Relaxed surfaces of La3W2Li3O12 (Ia-3d)

Miller indices refer to the conventional cell with roughly a = 12.7 Å. A slab's termination, or an adsorbate's site, needn't be the most stable one. Unless it was free, the lattice is the bulk crystal's, which may come from another functional.

A (210) slab (48 La, 48 Li, 192 O and 32 W atoms), relaxed in r2SCAN with the first 128 atoms held:
320
Lattice="12.6411 0 0 0 28.2664 0 0 0 26.8973" pbc="T T F"
O 9.848 1.177 11.349
O 9.114 15.31 11.349
O 4.534 11.705 11.493
O 1.787 25.838 11.493
La 0 5.653 11.59
Li 6.321 5.653 11.59
O 7.694 7.019 11.57
Li 0 19.786 11.59
La 6.321 19.786 11.59
O 11.267 21.153 11.57
O 2.532 5.304 11.826
O 3.789 19.438 11.826
O 12.013 3.297 11.948
O 1.374 7.676 11.899
O 6.949 17.43 11.948
O 4.947 21.809 11.899
O 0.367 12.623 12.245
O 5.953 26.757 12.245
La 1.58 0 12.297
Li 4.74 0 12.297
La 7.901 0 12.297
Li 11.061 0 12.297
O 5.953 1.51 12.349
Li 3.16 3.533 12.297
La 9.481 3.533 12.297
O 6.949 3.954 12.276
W 3.16 7.067 12.297
W 9.481 7.067 12.297
O 12.013 10.179 12.317
Li 3.16 10.6 12.297
La 9.481 10.6 12.297
Li 1.58 14.133 12.297
La 4.74 14.133 12.297
Li 7.901 14.133 12.297
La 11.061 14.133 12.297
O 0.367 15.643 12.349
Li 3.16 17.667 12.297
La 9.481 17.667 12.297
O 12.013 18.087 12.276
W 3.16 21.2 12.297
W 9.481 21.2 12.297
O 6.949 24.312 12.317
Li 3.16 24.733 12.297
La 9.481 24.733 12.297
O 6.949 10.836 12.645
O 12.013 24.969 12.645
O 4.947 6.457 12.695
O 1.374 20.59 12.695
O 3.789 8.829 12.767
O 2.532 22.962 12.767
O 11.267 7.114 13.023
Li 0 8.48 13.003
La 6.321 8.48 13.003
O 7.694 21.247 13.023
La 0 22.613 13.003
Li 6.321 22.613 13.003
O 1.787 2.429 13.101
O 4.534 16.562 13.101
O 9.114 12.957 13.244
O 9.848 27.09 13.244
O 8.852 8.5 13.424
O 10.109 22.634 13.424
O 12.274 0.948 13.473
O 6.688 15.081 13.473
O 9.114 5.705 13.614
O 9.848 19.839 13.614
W 0 2.827 13.71
W 6.321 2.827 13.71
O 4.534 3.553 13.663
W 0 16.96 13.71
W 6.321 16.96 13.71
O 1.787 17.686 13.663
O 8.107 2.1 13.757
O 2.793 14.081 13.807
O 10.855 16.233 13.757
O 3.527 28.214 13.807
O 0.367 4.706 13.947
O 5.953 18.839 13.947
O 2.532 11.286 13.996
O 3.789 25.419 13.996
O 2.793 6.83 14.176
O 3.527 20.963 14.176
O 10.855 3.225 14.32
O 8.107 17.358 14.32
La 0 11.307 14.417
Li 6.321 11.307 14.417
O 4.947 12.673 14.397
Li 0 25.44 14.417
La 6.321 25.44 14.417
O 1.374 26.806 14.397
O 10.109 10.958 14.653
O 11.267 13.329 14.725
O 8.852 25.091 14.653
O 7.694 27.463 14.725
O 0.629 8.95 14.775
O 5.692 23.084 14.775
O 5.692 1.699 15.144
La 3.16 2.12 15.123
Li 9.481 2.12 15.123
O 6.688 4.143 15.071
Li 1.58 5.653 15.123
La 4.74 5.653 15.123
Li 7.901 5.653 15.123
La 11.061 5.653 15.123
La 3.16 9.187 15.123
Li 9.481 9.187 15.123
O 5.692 9.607 15.103
W 3.16 12.72 15.123
W 9.481 12.72 15.123
O 0.629 15.832 15.144
La 3.16 16.253 15.123
Li 9.481 16.253 15.123
O 12.274 18.277 15.071
La 1.58 19.786 15.123
Li 4.74 19.786 15.123
La 7.901 19.786 15.123
Li 11.061 19.786 15.123
La 3.16 23.32 15.123
Li 9.481 23.32 15.123
O 0.629 23.74 15.103
W 3.16 26.853 15.123
W 9.481 26.853 15.123
O 6.688 7.163 15.176
O 12.274 21.296 15.176
O 0.629 2.356 15.472
O 7.694 12.11 15.521
O 5.692 16.489 15.472
O 11.267 26.244 15.521
O 6.208 5.129 6.654
O 0.112 19.262 6.654
O 11.886 5.233 6.827
O 7.076 19.366 6.827
O 1.84 6.375 7.842
O 4.481 20.508 7.842
W 6.519 5.936 8.139
O 5.881 7.593 8.135
W 12.442 20.069 8.139
O 0.439 21.726 8.135
W 0.191 5.759 8.165
W 6.13 19.893 8.165
O 2.376 0.01 8.263
O 2.66 2.856 8.321
O 3.945 14.143 8.263
O 3.66 16.99 8.321
O 9.616 9.663 8.394
O 9.345 23.797 8.394
O 8.264 6.147 8.471
O 10.698 20.28 8.471
O 9.041 14.106 8.601
O 9.92 28.239 8.601
O 3.259 9.863 8.728
O 3.061 23.996 8.728
O 4.87 1.225 8.799
O 1.451 15.358 8.799
Li 0.07 14.014 8.882
La 6.425 14.087 8.884
Li 6.25 28.147 8.882
La 12.536 28.22 8.884
O 5.73 11.857 9.129
O 0.591 25.99 9.129
O 11.185 2.114 9.224
O 12.076 7.046 9.164
Li 9.723 11.399 9.167
O 7.777 16.247 9.224
O 6.885 21.179 9.164
Li 9.239 25.532 9.167
W 3.07 1.364 9.302
Li 4.684 8.709 9.308
La 8.066 8.714 9.275
Li 10.979 8.772 9.306
W 3.25 15.497 9.302
Li 1.637 22.842 9.308
La 10.895 22.847 9.275
Li 7.982 22.905 9.306
Li 9.398 4.982 9.411
La 3.149 11.986 9.441
Li 9.564 19.115 9.411
La 3.172 26.12 9.441
O 0.548 4.515 9.456
La 3.197 4.827 9.503
O 5.705 5 9.514
O 0.695 12.436 9.491
O 5.772 18.649 9.456
La 3.123 18.96 9.503
O 0.616 19.133 9.514
O 5.626 26.569 9.491
W 9.518 1.435 9.578
O 8.729 3.171 9.637
La 1.668 8.688 9.579
O 12.325 9.944 9.628
W 9.444 15.568 9.578
O 10.233 17.304 9.637
La 4.652 22.821 9.579
O 6.637 24.077 9.628
O 7.661 0.81 9.886
O 11.301 14.943 9.886
O 1.241 1.381 10.166
La 6.141 2.629 10.223
Li 0.006 2.777 10.201
O 5.08 15.515 10.166
La 0.18 16.762 10.223
Li 6.315 16.911 10.201
O 8.115 11.024 10.295
O 10.847 25.158 10.295
O 3.57 7.262 10.427
O 2.75 21.395 10.427
O 3.817 2.918 10.607
O 5.966 9.477 10.567
O 2.504 17.051 10.607
O 0.355 23.61 10.567
O 3.439 0.119 10.785
W 0 11.333 10.819
O 10.84 12.039 10.796
O 2.881 14.252 10.785
W 6.32 25.466 10.819
O 8.121 26.173 10.796
W 6.307 11.298 10.867
W 0.013 25.431 10.867
O 9.898 8.348 10.981
O 1.8 10.619 11.014
O 9.064 22.481 10.981
O 4.521 24.752 11.014
O 6.719 13.258 11.076
O 12.243 27.391 11.076
O 10.13 5.552 11.154
O 8.832 19.685 11.154
O 9.981 0.358 15.554
O 8.981 14.491 15.554
Li 6.392 0.028 15.948
O 1.356 12.787 15.91
Li 12.57 14.161 15.948
O 4.964 26.92 15.91
La 12.604 0.026 16.012
O 2.743 4.468 15.975
O 10.852 8.065 15.991
La 6.357 14.159 16.012
O 3.578 18.602 15.975
O 8.11 22.198 15.991
O 2.564 -0.002 16.302
O 3.756 14.131 16.302
O 0.405 6.568 16.354
O 8.053 9.21 16.45
O 3.474 11.299 16.398
O 5.915 20.701 16.354
O 10.909 23.343 16.45
O 2.847 25.432 16.398
O 9.037 5.798 16.612
O 4.476 7.659 16.552
W 6.283 8.445 16.6
W 12.634 8.522 16.57
O 9.925 19.931 16.612
O 1.845 21.792 16.552
W 0.038 22.578 16.6
W 6.327 22.655 16.57
O 12.204 10.33 16.835
O 6.758 24.463 16.835
O 9.807 12.477 17.036
O 9.155 26.61 17.036
O 9.037 2.901 17.103
O 9.925 17.034 17.103
O 11.238 4.39 17.226
O 1.772 8.865 17.238
O 7.723 18.523 17.226
O 4.548 22.998 17.238
La 6.375 2.793 17.285
Li 12.401 2.794 17.261
Li 6.561 16.927 17.261
La 12.586 16.926 17.285
O 7.102 0.81 17.643
O 4.849 4.928 17.605
O 11.859 14.943 17.643
O 1.471 19.061 17.605
O 11.507 1.213 17.737
O 3.799 2.6 17.74
Li 10.698 11.003 17.743
O 7.455 15.346 17.737
O 2.522 16.733 17.74
Li 8.263 25.136 17.743
W 3.027 4.273 17.755
O 5.759 9.762 17.801
La 7.645 11.237 17.761
O 5.957 12.74 17.795
W 3.293 18.407 17.755
O 0.561 23.895 17.801
La 11.316 25.37 17.761
O 0.363 26.873 17.795
La 9.436 0.617 17.888
W 9.365 4.581 17.876
Li 3.118 7.548 17.876
Li 4.67 11.333 17.938
La 9.526 14.751 17.888
W 9.596 18.714 17.876
Li 3.203 21.681 17.876
Li 1.651 25.466 17.938
O 6.999 7.371 17.952
La 1.684 11.463 17.955
O 11.963 21.504 17.952
La 4.637 25.596 17.955
La 9.442 8.058 18.102
La 9.52 22.191 18.102
O 1.335 3.678 18.217
O 4.986 17.811 18.217
O 12.028 7.968 18.327
Li 4.27 13.553 18.267
O 6.933 22.101 18.327
Li 2.05 27.687 18.267
Li 6.304 5.787 18.487
Li 0.017 19.92 18.487
La 0.059 5.735 18.558
O 2.563 5.873 18.639
La 6.262 19.868 18.558
O 3.758 20.006 18.639
O 7.704 4.459 18.666
O 11.258 18.592 18.666
O 9.455 10.081 18.784
O 9.507 24.214 18.784
O 3.221 12.198 19.015
O 3.1 26.331 19.015
O 10.164 5.554 19.217
O 8.797 19.687 19.217

A (411) slab (48 La, 48 Li, 192 O and 32 W atoms), relaxed in r2SCAN with the first 129 atoms held:
320
Lattice="17.8772 0 0 -8.9386 18.9617 0 0 0 28.6966" pbc="T T F"
O 7.416 12.324 11.95
O -0.185 0.985 12.083
O 14.412 3.333 12.123
La 5.587 5.267 12.14
Li 14.525 5.267 12.14
Li -1.117 14.748 12.14
La 7.821 14.748 12.14
O 8.235 1.475 12.256
O 0.819 4.588 12.289
O -5.992 16.957 12.254
O 7.231 7.215 12.439
O 9.942 7.966 12.427
O -5.173 11.304 12.379
O 13.593 0.848 12.472
W 0 6.321 12.512
W 8.939 6.321 12.512
W -4.469 15.801 12.512
W 4.469 15.801 12.512
O 5.173 1.337 12.645
O 7.935 4.675 12.597
O 10.646 5.426 12.586
O 4.284 11.794 12.553
O -0.819 8.053 12.735
O 9.643 11.166 12.769
O -2.946 14.646 12.77
Li 3.352 7.374 12.885
La 12.291 7.374 12.885
O 3.466 9.308 12.902
O 0.185 11.656 12.942
Li -7.821 16.855 12.885
La 1.117 16.855 12.885
O 10.462 0.317 13.075
O -3.651 9.047 13.087
O 6.177 16.451 13.131
Li 2.235 3.687 13.257
Li 11.173 3.687 13.257
La 2.235 13.168 13.257
La 11.173 13.168 13.257
O 1.523 7.057 13.44
O 6.177 9.885 13.383
O -3.651 17.289 13.428
La 3.352 0 13.63
Li 12.291 0 13.63
La 1.117 9.481 13.63
Li 10.056 9.481 13.63
O 0.185 14.68 13.573
O 3.466 17.028 13.613
O -2.946 11.69 13.744
O 9.643 15.169 13.746
O -0.819 18.283 13.779
O 1.708 1.948 13.929
O -1.004 2.699 13.917
O 14.112 6.037 13.869
W 0 1.053 14.002
W 8.939 1.053 14.002
O 4.654 6.526 14.042
W -4.469 10.534 14.002
W 4.469 10.534 14.002
O 4.284 14.542 13.962
O 16.17 0.159 14.075
O -5.173 15.032 14.135
O -7.935 18.37 14.087
O 9.757 2.786 14.225
O -0.704 5.899 14.258
O 11.885 9.379 14.26
Li 5.587 2.107 14.375
La 14.525 2.107 14.375
O 5.473 4.041 14.392
O 8.754 6.389 14.431
Li -1.117 11.588 14.375
La 7.821 11.588 14.375
O 12.589 3.779 14.577
O 2.762 11.184 14.621
O 7.416 14.011 14.565
La -2.235 7.901 14.747
La 6.704 7.901 14.747
Li -2.235 17.382 14.747
Li 6.704 17.382 14.747
O 7.416 1.79 14.929
O 2.762 4.618 14.873
O -5.288 12.022 14.918
Li -1.117 4.214 15.119
La 7.821 4.214 15.119
O 8.754 9.413 15.063
O 5.473 11.761 15.102
La -3.352 13.695 15.119
Li 5.587 13.695 15.119
O 11.885 6.423 15.234
O -0.704 9.902 15.236
O 9.757 13.016 15.269
O 12.704 0.77 15.359
O -1.708 15.642 15.419
O 1.004 16.393 15.407
O 4.284 1.259 15.532
W 4.469 5.267 15.492
W 13.408 5.267 15.492
O 4.654 9.275 15.452
W 0 14.748 15.492
W 8.939 14.748 15.492
O -3.765 9.765 15.625
O -1.004 13.103 15.577
O 1.708 13.854 15.565
O 9.643 0.632 15.748
O 14.931 4.111 15.75
O 8.12 16.48 15.715
O 0.185 1.122 15.921
La 1.117 6.321 15.864
Li 10.056 6.321 15.864
Li -5.587 15.801 15.864
La 3.352 15.801 15.864
O -5.473 17.735 15.881
O 6.177 5.917 16.111
O 1.523 8.744 16.055
O 5.288 17.474 16.066
La 2.235 2.634 16.237
La 11.173 2.634 16.237
Li 2.235 12.114 16.237
Li 11.173 12.114 16.237
O 14.227 6.755 16.407
O 10.462 15.485 16.419
O -2.762 18.312 16.363
O 0.185 4.145 16.552
O 3.466 6.493 16.592
Li 3.352 8.427 16.609
La 12.291 8.427 16.609
La -7.821 17.908 16.609
Li 1.117 17.908 16.609
O 14.931 1.156 16.724
O 9.643 4.635 16.726
O 0.787 3.855 7.106
O 16.996 1.461 7.528
O 5.244 7.972 7.87
O 13.459 8.69 8.14
W -0.246 2.971 8.184
La 5.479 4.254 8.533
Li 14.356 4.338 8.5
O 3.767 5.675 8.57
O 14.232 6.121 8.567
O -0.643 8.412 8.582
O 8.225 8.379 8.573
La -0.913 13.721 8.603
O -1.553 16.66 8.577
O -1.611 4.023 8.71
Li 15.842 0.587 8.752
La -2.407 9.95 8.813
La 6.787 10.069 8.826
Li -2.288 18.595 8.838
O 11.503 6.806 8.92
O -0.266 11.575 9.08
O 0.805 15.456 9.092
O 7.215 17.677 9.131
O -2.844 13.991 9.224
O 3.785 2.838 9.337
La -1.448 6.582 9.326
W 4.472 7.41 9.35
O 2.912 8.31 9.324
O 8.164 12.026 9.315
La 5.741 15.625 9.331
Li 7.678 6.821 9.405
W 13.194 7.459 9.421
O -7.442 16.069 9.379
O 13.226 3.36 9.523
Li -2.98 15.724 9.537
O -8.08 18.57 9.506
O 5.077 11.497 9.623
O 6.059 5.949 9.722
Li 0.939 8.491 9.676
O -3.968 11.244 9.684
O 7.852 15.31 9.694
W -0.112 16.939 9.719
W 8.898 17.003 9.742
O -0.673 18.767 9.708
O 0.645 2.762 9.767
O 5.231 0.511 9.963
O 12.485 0.811 10.032
O 9.45 3.186 9.978
La 9.974 8.566 9.974
La -5.671 17.832 10.045
La 11.126 4.83 10.243
O -2.936 8.091 10.229
O 10.508 10.938 10.208
Li 10.993 14.329 10.231
La 2.266 4.923 10.282
O 15.217 1.498 10.356
O 5.359 8.626 10.438
Li 1.822 14.288 10.384
O 1.503 17.624 10.438
Li 3.331 18.026 10.418
O 6.014 3.14 10.647
O 9.049 6.25 10.614
Li 12.386 10.528 10.598
Li 1.105 1.111 10.703
La 10.128 1.259 10.692
O 0.673 6.68 10.732
O 12.307 8.601 10.695
La 3.449 10.471 10.653
O -3.797 16.734 10.832
W 4.444 2.09 10.934
W 13.385 2.198 10.901
O 8.079 9.934 10.865
W 8.959 11.644 10.917
O 1.82 12.47 10.893
O -0.724 13.347 10.932
O 4.778 17.003 10.895
O 13.063 6.091 11.023
O 1.033 9.944 11.029
W 0.038 11.537 11.006
O 3.786 6.372 11.144
O -1.615 10.702 11.145
O 2.943 0.852 11.201
Li 7.984 3.258 11.267
Li 5.658 12.424 11.262
La -3.339 12.578 11.27
O 9.722 13.459 11.274
O 5.448 14.563 11.303
O -0.811 16.446 11.295
O -5.316 14.483 11.451
O 8.726 17.059 11.52
La -1.15 3.217 11.558
O -1.553 5.561 11.647
O 11.79 2.805 11.666
Li -2.299 8.998 11.786
Li 6.737 8.973 11.788
O 2.798 15.234 11.774
La 6.546 18.601 11.835
O 3.615 3.489 11.865
La -2.282 18.613 11.889
O -0.776 7.612 16.716
O 5.115 14.551 16.805
O 4.229 4.061 16.992
W 8.882 9.49 16.968
O 10.649 10.257 16.97
O 7.914 11.059 16.99
O -4.172 14.925 16.958
W -4.455 18.924 17.041
W 4.454 18.922 17.022
O 7.417 8.337 17.069
W 0.004 9.502 17.073
O 0.85 11.174 17.146
O 12.733 4.482 17.159
O 10.018 7.72 17.242
O 8.264 14.366 17.232
Li -3.325 10.548 17.313
O -3.496 12.395 17.29
O 2.887 17.901 17.274
Li 16.719 0.851 17.363
La 5.377 10.823 17.372
O -0.154 14.796 17.366
La 7.7 0.93 17.459
O 2.717 0.747 17.604
O 7.414 3.483 17.57
O 3.588 12.291 17.602
Li 5.591 3.079 17.658
Li -2.044 6.668 17.716
O -1.574 10.162 17.752
O 11.7 12.985 17.822
La 6.793 16.449 17.769
O 5.435 1.326 17.941
O 12.679 1.632 17.852
Li 6.644 6.707 17.895
La -2.436 16.176 17.856
O -0.274 17.667 17.879
O 8.118 18.138 17.91
La 14.586 3.035 18.012
La -1.089 12.575 18.021
Li 7.867 12.822 18.168
O 2.966 15.063 18.164
W -0.041 4.133 18.34
W 8.979 4.257 18.348
O 3.717 9.411 18.378
O -4.306 17.731 18.408
O -0.971 2.521 18.476
O 9.712 2.566 18.484
O 0.971 5.755 18.495
Li 11.965 5.24 18.638
O 13.336 9.516 18.636
O 6.021 12.725 18.641
W -4.405 13.499 18.605
W 4.506 13.84 18.61
O 5.092 18.299 18.632
O -1.644 4.989 18.671
O 0.696 9.1 18.722
La 10.298 14.781 18.701
O -7.3 16.918 18.764
O 1.545 3.254 18.89
La 3.4 5.466 18.926
O 7.983 5.726 18.916
Li 1.159 14.55 18.859
O 12.271 6.999 19.036
O 9.037 9.523 18.95
Li 1.742 1.303 19.075
O -2.688 14.12 19.063
O 5.358 6.816 19.31
La 2.137 11.321 19.308
La 10.954 11.272 19.286
Li -5.571 16.791 19.342
O 10.33 4.985 19.415
Li 1.134 7.503 19.391
O 6.101 9.549 19.395
O -5.286 14.92 19.427
O 5.245 15.347 19.445
La 9.614 7.372 19.468
O 9.198 12.449 19.501
O 0.608 12.771 19.467
Li 7.724 10.81 19.648
La 3.254 16.893 19.601
O 8.3 0.55 19.675
W 4.617 8.485 19.734
W 0.007 17.71 19.699
O 2.916 7.346 19.769
O -4.715 12.237 19.849
O 1.062 16.172 19.799
Li 10.002 1.286 19.909
W 12.941 8.389 19.982
O 3.63 13.151 20.03
O -1.477 16.981 20.3
O 1.658 18.543 20.319
O 11.438 8.99 20.763
O -3.636 7.952 21.026
O 4.303 8.985 21.358
